Relaxed structures from a DFT study of Sn(NEtMe)4 adsorbed on α-cristobalite SiO2(101) with 4.9 single silanols per nm²

They can include metastable forms and reference structures, such as a clean host or a free molecule. Learned potentials proposed many of the starting structures, and made any amorphous part.

A slab (C12H48N4O64Si32Sn), relaxed in r2SCAN+rVV10 with the first 40 atoms held:
161
Lattice="12.8567 0 0 -2.0524 12.6918 0 0 0 32" pbc="T T F"
H 7.08 2.814 5
H 3.353 5.987 5
H -0.375 9.16 5
H 8.755 12.333 5
H 1.73 0.184 5.474
H 10.859 3.357 5.474
H 7.132 6.53 5.474
H 3.405 9.703 5.474
O 5.86 1.102 6.332
O 2.133 4.275 6.332
O 11.262 7.448 6.332
O 7.535 10.621 6.332
Si 6.589 2.542 6.355
Si 2.862 5.715 6.355
Si -0.866 8.888 6.355
Si 8.264 12.061 6.355
Si 2.254 0.294 6.843
O 9.267 0.518 6.773
Si 11.383 3.467 6.843
O 5.539 3.691 6.773
Si 7.656 6.64 6.843
O 1.812 6.864 6.773
Si 3.929 9.813 6.843
O 10.941 10.037 6.773
O 0 2.816 6.898
O 9.129 5.989 6.898
O 5.402 9.162 6.898
O 1.675 12.335 6.898
Si 5.232 0.017 7.345
O 2.383 1.84 7.29
Si 1.505 3.19 7.345
O 11.512 5.013 7.29
Si 10.634 6.363 7.345
O 7.785 8.186 7.29
Si 6.907 9.536 7.345
O 4.058 11.358 7.29
O 7.806 2.577 7.414
O 4.078 5.75 7.414
O 0.351 8.923 7.414
O 9.48 12.096 7.414
Si 9.108 1.721 7.85
Si 5.378 4.89 7.846
Si 10.777 11.239 7.847
O 10.407 2.679 7.862
O 6.678 5.849 7.864
Si 1.651 8.064 7.856
O 2.953 9.019 7.863
O -0.775 12.19 7.866
O 5.239 0.648 8.834
O 1.537 3.838 8.82
O 10.669 7.007 8.823
O 6.911 10.171 8.829
O 5.198 4.274 9.327
O 10.542 10.668 9.339
O 8.942 1.152 9.351
O 1.469 7.492 9.359
O 0.091 2.147 10.21
O 9.178 5.362 10.222
O 1.76 11.671 10.249
Si 4.591 0.4 10.295
Si 0.867 3.57 10.256
Si 9.987 6.764 10.257
O 5.437 8.563 10.287
Si 6.247 9.966 10.285
O -0.165 4.769 10.594
O 8.982 7.979 10.59
O 5.27 11.196 10.63
O 3.581 1.613 10.655
Si 9.413 1.385 10.883
Si 5.668 4.524 10.853
Si 1.929 7.698 10.901
Si 11.055 10.86 10.859
O -0.343 10.207 11.037
O 7.136 3.914 11.141
O 10.88 0.768 11.155
O 9.543 2.958 11.239
O 5.795 6.101 11.153
O 3.399 7.086 11.168
O 2.017 9.254 11.307
O -1.665 12.42 11.26
O 5.753 0.422 11.419
Si 12.435 1.122 11.361
O 2.008 3.578 11.397
Si 8.679 4.314 11.359
O 11.14 6.756 11.395
Si 4.954 7.46 11.375
O 7.426 9.951 11.395
Si 1.185 10.644 11.369
Si -0.392 5.892 11.739
Si 8.744 9.093 11.742
O 8.351 0.646 11.835
Si 3.352 2.754 11.785
O 4.605 3.782 11.817
O 0.874 6.892 11.839
O 10.01 10.098 11.838
Si 5.051 12.303 11.803
O -0.164 1.822 12.818
O 8.906 5.005 12.825
O 1.371 11.389 12.775
O 5.204 8.01 12.883
H 0.767 1.862 13.085
H 9.821 4.984 13.141
H 6.115 8.23 13.119
O 3.01 2.141 13.239
O -0.732 5.16 13.16
H 8.697 7.427 13.233
O 8.437 8.353 13.163
H 6.021 2.208 13.318
H -0.409 4.257 13.262
O 4.983 11.65 13.264
H 0.889 11.161 13.629
H 4.183 11.32 13.731
H 3.645 1.641 13.819
H -0.09 8.793 13.863
H 11.207 9.62 13.939
H 3.574 8.901 14.14
H -1.468 11.898 14.124
C 6.253 2.505 14.34
H 7.324 2.714 14.387
H 1.933 9.423 14.441
H 1.779 0.449 14.457
C -0.894 9.107 14.534
H 5.723 3.435 14.553
H 11.501 8.205 14.944
C 2.903 9.281 14.916
C -0.761 12.261 14.876
H 6.425 0.491 14.993
N 0.242 11.234 15.17
C 5.903 1.393 15.316
H 5.385 9.934 15.292
N 3.415 10.606 15.317
N 4.453 1.103 15.383
H 3.83 3.091 15.736
H 2.247 7.375 15.678
C -0.368 9.985 15.661
H -1.341 12.56 15.761
C 2.799 8.248 16.033
C 4.724 10.493 15.961
H 5.17 11.477 16.104
Sn 1.986 11.875 16.076
C 3.755 2.104 16.201
H 0.369 9.428 16.244
H 6.28 1.656 16.318
H 2.691 1.865 16.269
H 3.782 7.905 16.358
H -1.192 10.218 16.35
H 2.279 8.65 16.909
H 4.702 9.978 16.927
H 4.16 2.177 17.22
H -0.502 11.684 17.706
H 6.25 0.02 17.818
N 1.56 11.87 18.094
C 0.171 12.115 18.445
H 1.984 0.496 18.542
H 4.143 11.188 18.721
C 3.911 12.253 18.77
C 2.447 12.475 19.072
H 4.302 0.865 19.176
H -0.058 11.645 19.411
H 6.589 0.014 19.539
H 2.213 12.034 20.053

A slab (C12H48N4O64Si32Sn), relaxed in r2SCAN+rVV10 with the first 40 atoms held:
161
Lattice="12.8567 0 0 -2.0524 12.6918 0 0 0 32" pbc="T T F"
H 7.08 2.814 5
H 3.353 5.987 5
H -0.375 9.16 5
H 8.755 12.333 5
H 1.73 0.184 5.474
H 10.859 3.357 5.474
H 7.132 6.53 5.474
H 3.405 9.703 5.474
O 5.86 1.102 6.332
O 2.133 4.275 6.332
O 11.262 7.448 6.332
O 7.535 10.621 6.332
Si 6.589 2.542 6.355
Si 2.862 5.715 6.355
Si -0.866 8.888 6.355
Si 8.264 12.061 6.355
Si 2.254 0.294 6.843
O 9.267 0.518 6.773
Si 11.383 3.467 6.843
O 5.539 3.691 6.773
Si 7.656 6.64 6.843
O 1.812 6.864 6.773
Si 3.929 9.813 6.843
O 10.941 10.037 6.773
O 0 2.816 6.898
O 9.129 5.989 6.898
O 5.402 9.162 6.898
O 1.675 12.335 6.898
Si 5.232 0.017 7.345
O 2.383 1.84 7.29
Si 1.505 3.19 7.345
O 11.512 5.013 7.29
Si 10.634 6.363 7.345
O 7.785 8.186 7.29
Si 6.907 9.536 7.345
O 4.058 11.358 7.29
O 7.806 2.577 7.414
O 4.078 5.75 7.414
O 0.351 8.923 7.414
O 9.48 12.096 7.414
Si 9.102 1.717 7.861
O 10.408 2.671 7.865
Si 5.377 4.893 7.852
O 6.683 5.844 7.865
Si 1.648 8.065 7.852
O 2.954 9.015 7.865
Si 10.783 11.24 7.851
O -0.774 12.197 7.864
O 5.256 0.706 8.792
O 1.537 3.825 8.827
O 10.681 6.986 8.828
O 6.902 10.148 8.845
O 8.907 1.16 9.372
O 5.17 4.331 9.353
O 1.415 7.507 9.351
O 10.614 10.676 9.355
Si 4.601 0.393 10.221
O 0.053 2.162 10.222
O 9.228 5.307 10.242
O 1.837 11.628 10.156
Si 0.862 3.566 10.262
Si 10.009 6.729 10.264
O 5.501 8.47 10.296
Si 6.285 9.888 10.32
O 3.515 1.537 10.576
O -0.143 4.778 10.607
O 8.992 7.939 10.576
O 5.276 11.092 10.706
Si 9.369 1.34 10.917
Si 5.635 4.5 10.894
Si 1.93 7.682 10.876
Si -1.757 10.891 10.886
O 3.39 7.03 11.042
O 10.851 0.745 11.15
O 7.122 3.908 11.109
O -0.271 10.318 11.133
O 5.782 0.466 11.308
O 9.482 2.904 11.326
O 2.062 9.238 11.296
Si 1.29 10.655 11.34
O -1.672 12.455 11.281
Si 12.395 1.134 11.371
O 2.015 3.549 11.4
Si 8.659 4.29 11.375
O 5.725 6.04 11.36
O 11.16 6.747 11.401
Si 4.915 7.447 11.417
O 7.485 9.894 11.41
Si 3.328 2.659 11.729
Si 8.823 9.05 11.747
O 4.611 3.638 11.807
Si -0.371 5.894 11.759
O 0.891 6.901 11.85
O 10.066 10.083 11.825
Si 4.987 12.258 11.799
O 8.344 0.536 11.882
O -0.233 1.844 12.828
O 8.825 5.015 12.835
O 5.072 8.183 12.829
O 1.561 11.433 12.754
H 2.5 11.454 13.026
O 3.007 1.915 13.146
H 8.54 7.349 13.145
H 3.273 0.986 13.198
H 0.676 1.802 13.156
H -0.431 4.227 13.245
H 9.73 5.05 13.174
O -0.687 5.155 13.178
O 8.725 8.295 13.182
O 4.448 11.68 13.199
H 3.689 5.709 13.606
H 5.086 7.751 13.752
H 4.908 11.159 13.949
H 2.876 8.597 14.082
H 6.927 9.51 14.141
H 7.267 11.234 14.097
H 5.106 4.831 14.194
H 1.559 9.707 14.446
C 4.139 5.241 14.484
H 3.504 4.401 14.774
H 6.842 6.122 14.796
C 2.108 8.836 14.821
C 6.965 10.407 14.753
H 1.411 7.988 14.853
H 7.908 0.063 15.218
N 5.194 7.338 15.324
H 7.272 7.742 15.325
N 5.64 10.697 15.309
C 6.588 6.914 15.508
H 7.745 10.293 15.517
C 4.256 6.235 15.628
H 3.272 6.66 15.836
H 3.48 12.218 15.88
C 5.625 12.002 15.984
N 2.698 9.102 16.129
Sn 4.697 9.114 16.297
H 4.581 5.718 16.543
H 6.772 6.524 16.519
H -0.049 8.876 16.532
H 1.539 10.801 16.61
C 4.283 12.315 16.613
H 6.424 12.074 16.735
H 6.325 0.645 16.994
C 1.835 9.83 17.042
C 0.575 9.055 17.408
H 4.072 11.653 17.459
H 0.827 8.089 17.849
H 6.904 10.418 17.819
H 2.399 10.052 17.953
H 3.174 7.339 18.113
H -0.02 9.621 18.128
H 7.426 8.778 18.238
N 5.303 9.116 18.26
C 6.679 9.56 18.452
H 5.642 7.061 18.72
C 3.575 7.54 19.109
C 5.04 7.923 19.061
H 6.824 9.871 19.494
H 2.981 8.341 19.552
H 3.44 6.638 19.709
H 5.387 8.141 20.081

A slab (C12H48N4O64Si32Sn), relaxed in r2SCAN+rVV10 with the first 40 atoms held:
161
Lattice="12.8567 0 0 -2.0524 12.6918 0 0 0 32" pbc="T T F"
H 7.08 2.814 5
H 3.353 5.987 5
H -0.375 9.16 5
H 8.755 12.333 5
H 1.73 0.184 5.474
H 10.859 3.357 5.474
H 7.132 6.53 5.474
H 3.405 9.703 5.474
O 5.86 1.102 6.332
O 2.133 4.275 6.332
O 11.262 7.448 6.332
O 7.535 10.621 6.332
Si 6.589 2.542 6.355
Si 2.862 5.715 6.355
Si -0.866 8.888 6.355
Si 8.264 12.061 6.355
Si 2.254 0.294 6.843
O 9.267 0.518 6.773
Si 11.383 3.467 6.843
O 5.539 3.691 6.773
Si 7.656 6.64 6.843
O 1.812 6.864 6.773
Si 3.929 9.813 6.843
O 10.941 10.037 6.773
O 0 2.816 6.898
O 9.129 5.989 6.898
O 5.402 9.162 6.898
O 1.675 12.335 6.898
Si 5.232 0.017 7.345
O 2.383 1.84 7.29
Si 1.505 3.19 7.345
O 11.512 5.013 7.29
Si 10.634 6.363 7.345
O 7.785 8.186 7.29
Si 6.907 9.536 7.345
O 4.058 11.358 7.29
O 7.806 2.577 7.414
O 4.078 5.75 7.414
O 0.351 8.923 7.414
O 9.48 12.096 7.414
Si 9.103 1.716 7.856
O 10.406 2.673 7.864
Si 5.377 4.893 7.854
O 6.681 5.846 7.865
Si 1.651 8.065 7.851
O 2.954 9.018 7.864
Si 10.784 11.239 7.854
O -0.776 12.201 7.862
O 5.253 0.698 8.797
O 1.529 3.826 8.829
O 10.626 6.986 8.835
O 6.924 10.178 8.82
O 1.447 7.494 9.349
O 8.909 1.131 9.351
O 5.169 4.342 9.36
O 10.648 10.669 9.363
Si 4.587 0.449 10.234
O -0.008 2.223 10.235
O 1.761 11.714 10.212
Si 0.833 3.609 10.261
O 9.166 5.39 10.338
Si 9.969 6.797 10.296
O 5.455 8.561 10.28
Si 6.245 9.982 10.267
O 3.538 1.643 10.546
O -0.148 4.847 10.586
O 8.979 8.032 10.615
O 5.231 11.195 10.566
Si 9.339 1.351 10.897
Si 5.625 4.546 10.901
Si 1.932 7.719 10.878
Si -1.757 10.925 10.901
O 7.086 3.916 11.147
O 3.398 7.095 11.114
O 10.82 0.757 11.171
O 9.462 2.925 11.242
O 2.064 9.287 11.237
O -0.283 10.363 11.237
O -1.682 12.504 11.238
O 5.746 0.508 11.342
O 5.748 6.107 11.305
Si 12.361 1.166 11.366
O 1.97 3.574 11.417
Si 8.629 4.298 11.415
O 11.15 6.814 11.402
Si 4.938 7.5 11.392
O 7.422 10.001 11.379
Si 1.289 10.694 11.388
Si 3.316 2.728 11.725
Si -0.384 5.953 11.748
O 4.561 3.756 11.837
O 0.88 6.959 11.846
Si 8.756 9.165 11.758
O 10.034 10.154 11.841
Si 4.956 12.251 11.786
O 8.297 0.578 11.858
O -0.259 1.84 12.842
O 1.659 11.38 12.825
O 8.777 4.873 12.928
O 5.235 8.105 12.876
H 5.074 9.046 13.048
H 2.627 11.388 13.008
H 3.3 1.005 13.14
H 0.663 1.842 13.137
O 3.037 1.936 13.13
O 4.585 11.514 13.137
H -0.452 4.276 13.228
O -0.69 5.208 13.164
H 9.651 5.174 13.2
O 8.565 8.504 13.229
H 6.253 1.852 13.413
H 7.692 8.121 13.379
H 7.308 11.808 13.73
H 10.839 0.051 13.919
H 7.103 3.216 14.126
H 8.825 10.976 14.09
C 8.236 11.877 14.3
C 6.556 2.302 14.359
H 4.684 12.237 14.413
H 8.403 1.226 14.622
H 5.656 2.584 14.908
H 3.654 10.107 14.999
H 3.946 8.38 15.066
C 7.463 1.381 15.154
N 6.878 0.028 15.396
H 12.56 0.374 15.396
H 4.822 0.539 15.434
H 6.1 7.565 15.548
C 4.093 9.318 15.611
H 8.186 8.977 15.726
N 7.973 12.025 15.731
N 5.521 9.537 15.787
C 5.574 0.097 16.088
H 7.704 1.824 16.125
C 6.196 8.354 16.307
H 9.658 10.872 16.279
C 12.209 0.269 16.424
Sn 6.197 11.358 16.382
H 3.189 11.79 16.365
C 7.661 8.6 16.607
H 3.534 9.236 16.558
C 9.16 11.816 16.555
H 11.752 1.215 16.722
H 8.149 7.673 16.914
H 5.659 0.705 16.991
H 0.222 0.085 17.057
H 5.694 7.971 17.213
H 7.789 9.313 17.432
H 9.337 1.191 17.549
H 8.854 11.716 17.6
N 5.976 11.627 18.395
H 4.982 9.775 18.505
C 9.228 1.098 18.633
H 7.095 0.808 18.796
C 8.027 0.254 19.012
H 10.149 0.658 19.017
H 9.131 2.104 19.045
C 4.993 10.744 19.006
H 3.968 11.148 18.983
H 8.029 0.103 20.101
H 5.25 10.571 20.059

The free adsorbate (C12H32N4Sn), relaxed in r2SCAN+rVV10:
49
C12H32N4Sn
Sn 0.075 0.171 0.111
C 0.845 2.748 -2.609
C 1.67 2.265 -1.418
N 0.918 1.982 -0.208
C 0.384 3.143 0.472
H 0.152 1.97 -2.936
H 0.268 3.641 -2.363
H 1.496 2.997 -3.451
H 2.434 3.019 -1.176
H 2.206 1.357 -1.709
H -0.081 2.842 1.414
H 1.191 3.849 0.713
H -0.373 3.697 -0.104
C 0.983 -3.43 0.273
C 1.12 -2.461 -0.899
N 1.503 -1.106 -0.542
C 2.882 -0.964 -0.127
H 0.225 -3.078 0.978
H 1.924 -3.532 0.818
H 0.691 -4.424 -0.074
H 1.868 -2.849 -1.606
H 0.176 -2.415 -1.451
H 3.148 -1.524 0.781
H 3.115 0.086 0.058
H 3.543 -1.313 -0.932
C 1.643 -0.194 2.982
C 0.216 0.263 3.198
N -0.621 0.056 2.034
C -1.981 0.503 2.261
H 2.135 0.406 2.211
H 1.673 -1.241 2.675
H 2.226 -0.087 3.898
H -0.222 -0.294 4.04
H 0.215 1.325 3.508
H -2.583 0.381 1.36
H -2.041 1.561 2.567
H -2.452 -0.09 3.057
C -2.812 -2.103 -2.054
C -2.356 -1.406 -0.776
N -1.566 -0.211 -1.028
C -2.35 0.908 -1.513
H -3.377 -3.007 -1.817
H -1.953 -2.378 -2.668
H -3.458 -1.456 -2.65
H -1.766 -2.107 -0.177
H -3.247 -1.166 -0.168
H -2.702 0.747 -2.539
H -1.748 1.819 -1.523
H -3.239 1.1 -0.888
